Relaxed structures: I4/mmm TaNi2(112) on C2/m Al2O3(100)

4 cells of TaNi2(112) on 5 of Al2O3(100), with [3-1-1] along [011]; the film is strained by +2.4% and −0.1% in the plane and −0.7% along its normal. The learned potential PET-MAD placed the film on the substrate, for up to three pairs of terminations. DFT then relaxed up to 6 Å on each side of the interface, with the rest of the substrate held and the rest of the film rigid, and the same atoms of each slab alone.

The interface (80 Al, 48 Ni, 120 O and 24 Ta atoms), relaxed in r2SCAN+rVV10:
272
Lattice="2.9028 5.6097 0 -11.6114 5.6097 0 0 0 48" pbc="T T F"
O -1.451 1.139 7.325
O -10.16 6.749 7.325
O -7.257 6.749 7.325
O -4.354 6.749 7.325
O -1.451 6.749 7.325
O -7.258 4.311 7.35
O -4.355 4.311 7.35
O -1.452 4.311 7.35
O 1.451 4.311 7.35
O -7.258 9.92 7.35
Al -8.708 5.534 7.584
Al -5.805 5.534 7.584
Al -2.902 5.534 7.584
Al 0 5.534 7.584
Al -8.708 11.144 7.584
Al -4.354 2.719 8.164
Al -1.451 2.719 8.164
Al -10.159 8.329 8.164
Al -7.256 8.329 8.164
Al -4.354 8.329 8.164
O -2.902 2.703 9.179
O 0.001 2.703 9.179
O -8.708 8.312 9.179
O -5.805 8.312 9.179
O -2.902 8.312 9.179
O -8.708 5.559 9.403
O -5.805 5.559 9.403
O -2.902 5.559 9.403
O 0.001 5.559 9.403
O -8.708 11.168 9.403
Al -10.159 5.522 10.369
Al -7.256 5.522 10.369
Al -4.354 5.522 10.369
Al -1.451 5.522 10.369
Al 1.452 5.522 10.369
Al -2.902 2.798 11.061
Al 0.001 2.798 11.061
Al -8.708 8.408 11.061
Al -5.805 8.408 11.061
Al -2.902 8.408 11.061
O -7.256 3.965 11.153
O -4.354 3.965 11.153
O -1.451 3.965 11.153
O 1.452 3.965 11.153
O -7.256 9.575 11.153
O -1.451 1.454 11.258
O -10.159 7.064 11.258
O -7.256 7.064 11.258
O -4.353 7.064 11.258
O -1.451 7.064 11.258
O -2.903 2.636 13.006
O 0 2.636 13.006
O -8.709 8.245 13.006
O -5.806 8.245 13.006
O -2.903 8.245 13.006
O 0 0.106 13.135
O -8.709 5.715 13.135
O -5.806 5.715 13.135
O -2.903 5.715 13.135
O 0 5.715 13.135
Al -1.451 1.284 13.176
Al -10.16 6.894 13.176
Al -7.257 6.894 13.176
Al -4.354 6.894 13.176
Al -1.451 6.894 13.176
Al -5.806 4.162 13.945
Al -2.903 4.162 13.945
Al 0 4.162 13.945
Al -8.709 9.772 13.945
Al -5.806 9.772 13.945
O -7.257 4.113 14.926
O -4.354 4.113 14.926
O -1.451 4.113 14.926
O 1.451 4.113 14.926
O -7.257 9.722 14.926
O -1.451 1.406 15.035
O -10.16 7.016 15.035
O -7.257 7.016 15.035
O -4.354 7.016 15.035
O -1.451 7.016 15.035
Al 0 1.357 16.017
Al -8.709 6.966 16.017
Al -5.806 6.966 16.017
Al -2.903 6.966 16.017
Al 0 6.966 16.017
Al -7.257 4.235 16.785
Al -4.354 4.235 16.785
Al -1.451 4.235 16.785
Al 1.451 4.235 16.785
O -8.709 5.413 16.827
O -5.806 5.413 16.827
O -2.903 5.413 16.827
O 0 5.413 16.827
Al -7.257 9.845 16.785
O -8.709 11.023 16.827
O -5.806 2.883 16.955
O -2.903 2.883 16.955
O 0 2.883 16.955
O -8.709 8.493 16.955
O -5.806 8.493 16.955
O -7.257 4.061 18.708
O -4.354 4.061 18.708
O -1.451 4.061 18.708
O 1.451 4.061 18.708
O -7.257 9.671 18.708
O -1.451 1.531 18.836
O -10.16 7.141 18.836
O -7.257 7.141 18.836
O -4.354 7.141 18.836
O -1.451 7.141 18.836
Al -2.903 2.709 18.878
Al 0 2.709 18.878
Al -8.709 8.319 18.878
Al -5.806 8.319 18.878
Al -2.903 8.319 18.878
Al -10.16 5.587 19.646
Al -7.257 5.587 19.646
Al -4.354 5.587 19.646
Al -1.451 5.587 19.646
Al 1.451 5.587 19.646
O -8.709 5.538 20.628
O -5.806 5.538 20.628
O -2.903 5.538 20.628
O 0 5.538 20.628
O -8.709 11.148 20.628
O -5.806 2.831 20.737
O -2.903 2.831 20.737
O 0 2.831 20.737
O -8.709 8.441 20.737
O -5.806 8.441 20.737
Al -4.354 2.782 21.719
Al -1.451 2.782 21.719
Al -10.16 8.391 21.719
Al -7.257 8.391 21.719
Al -4.354 8.392 21.719
Al 0 0.05 22.487
O -1.451 1.228 22.529
Al -8.709 5.66 22.487
Al -5.806 5.66 22.487
Al -2.903 5.66 22.487
Al 0 5.66 22.487
O -10.16 6.838 22.529
O -7.257 6.838 22.529
O -4.354 6.838 22.529
O -1.451 6.838 22.529
O -7.257 4.308 22.657
O -4.354 4.308 22.657
O -1.451 4.308 22.657
O 1.451 4.308 22.657
O -7.257 9.918 22.657
O -8.702 5.474 24.405
O -5.804 5.475 24.427
O -2.904 5.495 24.422
O -0.005 5.495 24.416
O -8.708 11.103 24.412
O -2.901 2.953 24.541
O -8.708 8.587 24.506
O -5.806 8.559 24.511
O -5.796 2.95 24.552
O -0.005 2.973 24.558
Al -7.262 4.116 24.592
Al -4.349 4.13 24.592
Al -1.458 4.142 24.584
Al 1.458 4.148 24.587
Al -7.251 9.744 24.593
Al -0.022 1.411 25.347
Al -8.705 7.027 25.28
Al -5.791 7.015 25.336
Al -2.881 7.014 25.384
Al -0.014 7.018 25.369
O -1.47 1.327 26.342
O -10.143 6.973 26.257
O -7.268 7.023 26.271
O -4.351 7.028 26.337
O -1.463 4.278 26.438
O -1.439 6.971 26.387
O -7.301 4.182 26.47
O -4.339 4.232 26.453
O 1.489 4.285 26.455
O -7.241 9.836 26.476
Al -5.815 4.207 27.416
Al 0.008 4.221 27.384
Al -2.894 4.215 27.451
Al -5.819 9.809 27.503
Al -8.687 9.881 27.481
O -0.002 2.648 28.095
O -5.863 5.798 28.136
Al -7.295 6.965 28.1
Al -10.157 7.106 28.075
Al -1.374 1.43 28.213
Al -4.374 6.971 28.189
O -8.69 8.284 28.247
O -2.869 2.62 28.258
O -8.714 5.79 28.294
O -2.905 5.77 28.321
Al -1.471 7.033 28.303
O -2.863 8.306 28.337
O 0.068 0.208 28.36
O -0.016 5.646 28.482
O -5.855 8.251 28.458
Ni -9.617 8.729 30.292
Ni -2.567 2.235 30.393
Ni -8.379 5.082 30.399
Ni -3.769 6.04 30.371
Ta -0.068 5.193 30.678
Ta -5.814 8.041 30.739
Ta -4.553 3.725 30.842
Ta -10.359 6.457 30.921
Ni -0.36 2.791 31.465
Ni -6.139 5.628 31.499
Ni -1.742 6.892 31.465
Ni -7.577 9.666 31.538
Ni -2.288 4.452 31.878
Ni 1.995 5.834 31.912
Ni -8.067 7.243 31.896
Ni -3.735 8.657 31.978
Ta -2.574 2.001 32.727
Ta 1.755 3.406 32.676
Ta -8.366 4.808 32.736
Ta -4.038 6.218 32.721
Ni -4.456 3.73 33.249
Ni -0.132 5.127 33.196
Ni -5.924 7.939 33.221
Ni -10.263 6.549 33.298
Ni -0.403 2.707 34.019
Ni -6.191 5.507 34.034
Ni -1.852 6.906 34.018
Ni -7.651 9.714 34.04
Ta -2.244 4.439 34.56
Ta 2.093 5.825 34.571
Ta -8.05 7.248 34.558
Ta -3.702 8.639 34.587
Ni -2.574 1.994 35.303
Ni -8.377 4.803 35.309
Ni -4.018 6.189 35.302
Ni -9.835 8.991 35.276
Ni -4.431 3.717 35.835
Ni -0.076 5.12 35.835
Ni -10.236 6.522 35.835
Ni -5.882 7.924 35.835
Ta -0.418 2.661 36.509
Ta -6.223 5.466 36.509
Ta -1.869 6.869 36.509
Ta -7.675 9.673 36.509
Ni -2.269 4.394 37.075
Ni 2.086 5.796 37.075
Ni -8.074 7.199 37.075
Ni -3.72 8.601 37.075
Ni -2.566 1.954 37.854
Ni -8.372 4.759 37.854
Ni -4.017 6.161 37.854
Ni -9.823 8.966 37.854
Ta -4.458 3.674 38.379
Ta -0.104 5.076 38.379
Ta -10.264 6.479 38.379
Ta -5.909 7.881 38.379
Ni -0.386 2.634 39.198
Ni -6.191 5.439 39.198
Ni -1.837 6.841 39.198
Ni -7.643 9.646 39.198
Ni -2.327 4.344 39.6
Ni 2.027 5.746 39.6
Ni -8.133 7.149 39.6
Ni -3.778 8.551 39.6
Ta -2.598 1.916 40.266
Ta -8.404 4.721 40.266
Ta -4.05 6.124 40.266
Ta -9.855 8.929 40.266
Ni -4.56 3.596 40.706
Ni -0.206 4.999 40.706
Ni -10.366 6.401 40.706
Ni -6.011 7.804 40.706

The strained slab of I4/mmm TaNi2(112) alone (48 Ni and 24 Ta atoms), relaxed in r2SCAN+rVV10:
72
Lattice="2.9028 5.6097 0 -11.6114 5.6097 0 0 0 24" pbc="T T F"
Ni -2.497 2.115 6.855
Ni -8.303 4.92 6.855
Ni -3.949 6.323 6.855
Ni -9.754 9.128 6.855
Ta -4.46 3.795 7.264
Ta -0.106 5.197 7.264
Ta -10.266 6.6 7.264
Ta -5.912 8.002 7.264
Ni -0.355 2.782 7.95
Ni -6.16 5.586 7.95
Ni -1.806 6.989 7.95
Ni -7.612 9.794 7.95
Ni -2.303 4.488 8.36
Ni 2.051 5.89 8.36
Ni -8.109 7.293 8.36
Ni -3.754 8.695 8.36
Ta -2.598 2.039 9.17
Ta 1.757 3.441 9.17
Ta -8.403 4.844 9.17
Ta -4.049 6.246 9.17
Ni -4.486 3.76 9.67
Ni -0.131 5.162 9.67
Ni -10.291 6.565 9.67
Ni -5.937 7.967 9.67
Ni -0.412 2.731 10.482
Ni -6.218 5.536 10.482
Ni -1.864 6.938 10.482
Ni -7.67 9.743 10.482
Ta -2.263 4.463 11.021
Ta 2.091 5.866 11.021
Ta -8.069 7.268 11.021
Ta -3.715 8.671 11.021
Ni -2.59 2.015 11.742
Ni 1.765 3.417 11.742
Ni -8.395 4.82 11.742
Ni -4.041 6.222 11.742
Ni -4.446 3.741 12.284
Ni -0.092 5.144 12.284
Ni -10.252 6.546 12.284
Ni -5.898 7.949 12.284
Ta -0.434 2.686 12.958
Ta -6.239 5.49 12.958
Ta -1.885 6.893 12.958
Ta -7.691 9.698 12.958
Ni -2.284 4.418 13.524
Ni 2.07 5.82 13.524
Ni -8.09 7.223 13.524
Ni -3.736 8.625 13.524
Ni -2.582 1.978 14.303
Ni -8.387 4.783 14.303
Ni -4.033 6.185 14.303
Ni -9.839 8.99 14.303
Ta -4.474 3.698 14.828
Ta -0.12 5.101 14.828
Ta -10.28 6.503 14.828
Ta -5.925 7.905 14.828
Ni -0.402 2.659 15.647
Ni -6.207 5.463 15.647
Ni -1.853 6.866 15.647
Ni -7.659 9.671 15.647
Ni -2.343 4.368 16.049
Ni 2.011 5.771 16.049
Ni -8.149 7.173 16.049
Ni -3.794 8.575 16.049
Ta -2.614 1.941 16.715
Ta -8.42 4.746 16.715
Ta -4.066 6.148 16.715
Ta -9.871 8.953 16.715
Ni -4.576 3.621 17.155
Ni -0.222 5.023 17.155
Ni -10.382 6.426 17.155
Ni -6.027 7.828 17.155

The interface (80 Al, 48 Ni, 120 O and 24 Ta atoms), relaxed in r2SCAN+rVV10:
272
Lattice="2.9028 5.6097 0 -11.6114 5.6097 0 0 0 48" pbc="T T F"
O -1.451 1.139 7.301
O -7.258 4.311 7.326
O -4.355 4.311 7.326
O -1.452 4.311 7.326
O 1.451 4.311 7.326
O -10.16 6.749 7.301
O -7.257 6.749 7.301
O -4.354 6.749 7.301
O -1.451 6.749 7.301
O -7.258 9.92 7.326
Al -8.708 5.534 7.56
Al -5.805 5.534 7.56
Al -2.902 5.534 7.56
Al 0 5.534 7.56
Al -8.708 11.144 7.56
Al -4.354 2.719 8.14
Al -1.451 2.719 8.14
Al -10.159 8.329 8.14
Al -7.256 8.329 8.14
Al -4.354 8.329 8.14
O -2.902 2.703 9.155
O 0.001 2.703 9.155
O -8.708 8.312 9.155
O -5.805 8.312 9.155
O -2.902 8.312 9.155
O -8.708 5.559 9.379
O -5.805 5.559 9.379
O -2.902 5.559 9.379
O 0.001 5.559 9.379
O -8.708 11.168 9.379
Al -10.159 5.522 10.345
Al -7.256 5.522 10.345
Al -4.354 5.522 10.345
Al -1.451 5.522 10.345
Al 1.452 5.522 10.345
Al -2.902 2.798 11.037
Al 0.001 2.798 11.037
Al -8.708 8.408 11.037
Al -5.805 8.408 11.037
Al -2.902 8.408 11.037
O -7.256 3.965 11.129
O -4.354 3.965 11.129
O -1.451 3.965 11.129
O 1.452 3.965 11.129
O -7.256 9.575 11.129
O -1.451 1.454 11.235
O -10.159 7.064 11.235
O -7.256 7.064 11.235
O -4.353 7.064 11.235
O -1.451 7.064 11.235
O -2.903 2.636 12.983
O 0 2.636 12.983
O -8.709 8.245 12.983
O -5.806 8.245 12.983
O -2.903 8.245 12.983
O 0 0.106 13.111
O -8.709 5.715 13.111
O -5.806 5.715 13.111
O -2.903 5.715 13.111
O 0 5.715 13.111
Al -1.451 1.284 13.153
Al -10.16 6.894 13.153
Al -7.257 6.894 13.153
Al -4.354 6.894 13.153
Al -1.451 6.894 13.153
Al -5.806 4.162 13.921
Al -2.903 4.162 13.921
Al 0 4.162 13.921
Al -8.709 9.772 13.921
Al -5.806 9.772 13.921
O -7.257 4.113 14.902
O -4.354 4.113 14.902
O -1.451 4.113 14.902
O 1.451 4.113 14.902
O -7.257 9.722 14.902
O -1.451 1.406 15.011
O -10.16 7.016 15.011
O -7.257 7.016 15.011
O -4.354 7.016 15.011
O -1.451 7.016 15.011
Al 0 1.357 15.993
Al -8.709 6.966 15.993
Al -5.806 6.966 15.993
Al -2.903 6.966 15.993
Al 0 6.966 15.993
Al -7.257 4.235 16.761
Al -4.354 4.235 16.761
Al -1.451 4.235 16.761
Al 1.451 4.235 16.761
O -8.709 5.413 16.803
O -5.806 5.413 16.803
O -2.903 5.413 16.803
O 0 5.413 16.803
Al -7.257 9.845 16.761
O -8.709 11.023 16.803
O -5.806 2.883 16.931
O -2.903 2.883 16.931
O 0 2.883 16.931
O -8.709 8.493 16.931
O -5.806 8.493 16.931
O -7.257 4.061 18.684
O -4.354 4.061 18.684
O -1.451 4.061 18.684
O 1.451 4.061 18.684
O -7.257 9.671 18.684
O -1.451 1.531 18.812
O -10.16 7.141 18.812
O -7.257 7.141 18.812
O -4.354 7.141 18.812
O -1.451 7.141 18.812
Al -2.903 2.709 18.854
Al 0 2.709 18.854
Al -8.709 8.319 18.854
Al -5.806 8.319 18.854
Al -2.903 8.319 18.854
Al -10.16 5.587 19.622
Al -7.257 5.587 19.622
Al -4.354 5.587 19.622
Al -1.451 5.587 19.622
Al 1.451 5.587 19.622
O -8.709 5.538 20.604
O -5.806 5.538 20.604
O -2.903 5.538 20.604
O 0 5.538 20.604
O -8.709 11.148 20.604
O -5.806 2.831 20.713
O -2.903 2.831 20.713
O 0 2.831 20.713
O -8.709 8.441 20.713
O -5.806 8.441 20.713
Al -4.354 2.782 21.695
Al -1.451 2.782 21.695
Al -10.16 8.391 21.695
Al -7.257 8.391 21.695
Al -4.354 8.392 21.695
Al 0 0.05 22.463
O -1.451 1.228 22.505
Al -8.709 5.66 22.463
Al -5.806 5.66 22.463
Al -2.903 5.66 22.463
Al 0 5.66 22.463
O -10.16 6.838 22.505
O -7.257 6.838 22.505
O -4.354 6.838 22.505
O -1.451 6.838 22.505
O -7.257 4.308 22.633
O -4.354 4.308 22.633
O -1.451 4.308 22.633
O 1.451 4.308 22.633
O -7.257 9.918 22.633
O -8.71 5.486 24.409
O -5.81 5.47 24.393
O -2.899 5.485 24.397
O -0.003 5.49 24.381
O -8.703 11.095 24.394
O -5.816 2.937 24.519
O -2.92 2.958 24.509
O 0.014 2.957 24.49
Al -4.377 4.125 24.546
Al -1.447 4.125 24.517
O -8.697 8.57 24.539
O -5.807 8.557 24.524
Al -7.266 4.122 24.578
Al 1.465 4.134 24.556
Al -7.246 9.744 24.589
Al -0.01 1.412 25.306
Al -5.785 6.997 25.324
Al -0.056 7.012 25.324
Al -8.71 7.018 25.354
Al -2.858 7.006 25.363
O -1.486 1.405 26.256
O -1.424 4.265 26.349
O -4.328 6.92 26.302
O -10.183 6.968 26.317
O -7.238 6.987 26.301
O -4.404 4.178 26.418
O 1.481 4.263 26.414
O -1.44 6.983 26.396
O -7.292 4.198 26.455
O -7.228 9.88 26.494
Al -2.89 4.192 27.255
Al -5.842 4.095 27.446
Al 0.006 4.281 27.351
Al -8.698 4.233 27.507
Al -8.703 9.855 27.455
Al -1.461 1.519 28.066
O -0.069 2.711 28.121
Al -4.33 6.735 28.13
Al -7.167 7.052 28.143
O -5.849 5.701 28.174
Al -10.256 7.171 28.167
O -8.658 8.247 28.197
O -2.871 2.784 28.332
O -2.842 5.58 28.331
O -5.696 8.247 28.334
O -0.143 0.184 28.352
O -8.711 5.813 28.41
O 0.116 5.768 28.35
O -3.017 8.157 28.384
Al -1.472 6.94 28.6
Ta -3.081 3.85 30.338
Ta 1.206 5.231 30.379
Ta -4.576 8.278 30.386
Ta -8.872 6.462 30.472
Ni 1.017 2.763 30.888
Ni -4.772 5.77 30.901
Ni -0.544 7.062 30.994
Ni -6.303 9.796 31.189
Ni -6.744 7.342 31.435
Ni -5.224 3.228 31.52
Ni -0.928 4.527 31.476
Ni -11.099 5.922 31.542
Ta -1.254 2.073 32.102
Ta -2.709 6.326 32.097
Ta -8.562 9.066 32.144
Ta -7.004 4.917 32.199
Ni -3.039 3.788 32.83
Ni 1.248 5.243 32.833
Ni -4.526 8.007 32.823
Ni -8.879 6.654 32.929
Ni 0.866 2.769 33.412
Ni -4.862 5.538 33.435
Ni -0.538 6.955 33.46
Ni -6.314 9.781 33.541
Ta -5.241 3.095 34.119
Ta -0.913 4.512 34.115
Ta -11.074 5.904 34.125
Ta -6.691 7.322 34.116
Ni -2.737 6.252 34.645
Ni -8.562 9.032 34.646
Ni -1.287 2.044 34.653
Ni -7.055 4.865 34.702
Ni -3.062 3.812 35.4
Ni 1.296 5.197 35.401
Ni -8.851 6.609 35.438
Ni -4.502 8.014 35.404
Ta 0.906 2.736 35.968
Ta -4.9 5.541 35.968
Ta -0.546 6.944 35.968
Ta -6.351 9.748 35.968
Ni -5.239 3.084 36.719
Ni -0.885 4.487 36.719
Ni -11.045 5.889 36.719
Ni -6.691 7.292 36.719
Ni -1.325 1.991 37.235
Ni -7.13 4.795 37.235
Ni -2.776 6.198 37.235
Ni -8.582 9.003 37.235
Ta -3.083 3.753 37.949
Ta 1.271 5.155 37.949
Ta -8.889 6.558 37.949
Ta -4.534 7.96 37.949
Ni 0.818 2.668 38.393
Ni -4.988 5.473 38.393
Ni -0.634 6.875 38.393
Ni -6.439 9.68 38.393
Ni -5.22 3.05 39.367
Ni -0.866 4.453 39.367
Ni -11.026 5.855 39.367
Ni -6.671 7.258 39.367
Ta -1.284 1.965 39.737
Ta -7.089 4.77 39.737
Ta -2.735 6.172 39.737
Ta -8.541 8.977 39.737
Ni -3.093 3.643 40.357
Ni 1.262 5.045 40.357
Ni -8.898 6.448 40.357
Ni -4.544 7.85 40.357
Ni 0.918 2.524 40.759
Ni -4.888 5.328 40.759
Ni -0.533 6.731 40.759
Ni -6.339 9.536 40.759

The strained slab of I4/mmm TaNi2(112) alone (48 Ni and 24 Ta atoms), relaxed in r2SCAN+rVV10:
72
Lattice="2.9028 5.6097 0 -11.6114 5.6097 0 0 0 24" pbc="T T F"
Ta -3.142 3.805 6.844
Ta 1.213 5.207 6.844
Ta -8.947 6.609 6.844
Ta -4.593 8.012 6.844
Ni 0.967 2.79 7.354
Ni -4.839 5.595 7.354
Ni -0.485 6.997 7.354
Ni -6.29 9.802 7.354
Ni -5.299 3.107 7.901
Ni -0.945 4.51 7.901
Ni -11.105 5.912 7.901
Ni -6.751 7.314 7.901
Ta -1.296 2.046 8.513
Ta -7.102 4.85 8.513
Ta -2.747 6.253 8.513
Ta -8.553 9.058 8.513
Ni -3.122 3.785 9.228
Ni 1.233 5.187 9.228
Ni -8.928 6.59 9.228
Ni -4.573 7.992 9.228
Ni 0.869 2.711 9.828
Ni -4.937 5.516 9.828
Ni -0.583 6.918 9.828
Ni -6.388 9.723 9.828
Ta -5.293 3.058 10.515
Ta -0.939 4.461 10.515
Ta -11.099 5.863 10.515
Ta -6.745 7.266 10.515
Ni -1.323 1.993 11.041
Ni -7.129 4.798 11.041
Ni -2.775 6.2 11.041
Ni -8.58 9.005 11.041
Ni -3.092 3.755 11.789
Ni 1.262 5.158 11.789
Ni -8.898 6.56 11.789
Ni -4.544 7.963 11.789
Ta 0.867 2.686 12.349
Ta -4.938 5.491 12.349
Ta -0.584 6.893 12.349
Ta -6.39 9.698 12.349
Ni -5.278 3.034 13.099
Ni -0.924 4.436 13.099
Ni -11.084 5.838 13.099
Ni -6.729 7.241 13.099
Ni -1.363 1.94 13.615
Ni -7.169 4.745 13.615
Ni -2.815 6.147 13.615
Ni -8.62 8.952 13.615
Ta -3.121 3.702 14.33
Ta 1.233 5.105 14.33
Ta -8.927 6.507 14.33
Ta -4.573 7.91 14.33
Ni 0.779 2.617 14.774
Ni -5.026 5.422 14.774
Ni -0.672 6.824 14.774
Ni -6.478 9.629 14.774
Ni -5.259 3 15.747
Ni -0.904 4.402 15.747
Ni -11.064 5.804 15.747
Ni -6.71 7.207 15.747
Ta -1.322 1.914 16.117
Ta -7.128 4.719 16.117
Ta -2.774 6.122 16.117
Ta -8.579 8.926 16.117
Ni -3.131 3.592 16.738
Ni 1.223 4.995 16.738
Ni -8.937 6.397 16.738
Ni -4.583 7.8 16.738
Ni 0.88 2.473 17.139
Ni -4.926 5.278 17.139
Ni -0.572 6.68 17.139
Ni -6.377 9.485 17.139
